Relaxed structures from a DFT study of a free-standing (100) film of 6 cation layers cut from monoclinic (P21/c) HfO2; with 2 NH3 taken up on each face per 27 Å² cell

They can include metastable forms, forms that only their symmetry keeps from distorting, and reference structures, such as a clean host or a free molecule. Many lattices were held, and may come from another functional. Learned potentials proposed many of the starting structures, and made any amorphous part.

A film (12 H, 12 Hf, 4 N and 24 O atoms), relaxed in r2SCAN+rVV10:
52
Lattice="5.1829 0 0 0 5.2489 0 0 0 31.8" pbc="T T F"
H 2.995 0.352 7.018
H 4.768 2.978 7.018
N 3.262 0.909 7.819
H 2.783 1.806 7.76
N 4.501 3.533 7.82
H 4.978 4.431 7.762
H 4.284 1.018 7.906
H 3.478 3.641 7.908
O 0.739 1.076 8.795
O 1.843 3.7 8.795
Hf 2.262 0.205 9.792
Hf 0.319 2.829 9.792
O 3.806 1.517 10.585
O 3.958 4.142 10.585
O 1.334 1.606 11.21
O 1.248 4.23 11.21
Hf 4.934 0.287 11.999
Hf 2.83 2.911 11.999
O 4.367 2.065 13.016
O 3.399 4.689 13.016
O 0.799 0.216 13.769
O 1.783 2.84 13.769
Hf 0.221 2.004 14.783
Hf 2.361 4.629 14.784
O 3.835 0.676 15.629
O 3.93 3.3 15.629
O 1.339 0.784 16.171
O 1.244 3.409 16.172
Hf 2.813 2.081 17.017
Hf 4.953 4.705 17.017
O 4.376 1.245 18.031
O 3.391 3.869 18.032
O 1.776 2.02 18.784
O 0.807 4.644 18.785
Hf 0.24 1.173 19.802
Hf 2.344 3.798 19.802
O 3.926 2.479 20.59
O 3.84 5.103 20.59
O 1.215 2.567 21.215
O 1.368 5.192 21.216
Hf 2.912 1.256 22.008
Hf 4.855 3.88 22.008
O 4.435 0.385 23.005
O 3.331 3.01 23.005
H 0.889 0.446 23.894
H 1.694 3.071 23.894
N 1.911 0.555 23.982
H 0.194 2.282 24.043
N 0.672 3.179 23.982
H 2.389 4.907 24.044
H 2.177 1.114 24.782
H 0.406 3.737 24.782
